Relaxed crystal structures

Zn2Ge2SbP3 (C2), relaxed in r2SCAN:
{"group": "C2", "cell": {"a": 12.357, "b": 5.597, "c": 5.635, "beta": 116.5}, "sites": [["Zn", "4c", 0.1349, 0, 0.8627], ["Ge", "4c", 0.1297, 0.5376, 0.3949], ["Sb", "2a", 0, 0.2632, 0], ["P", "2b", 0, 0.772, 0.5], ["P", "4c", 0.25, 0.2734, 0.7426]]}
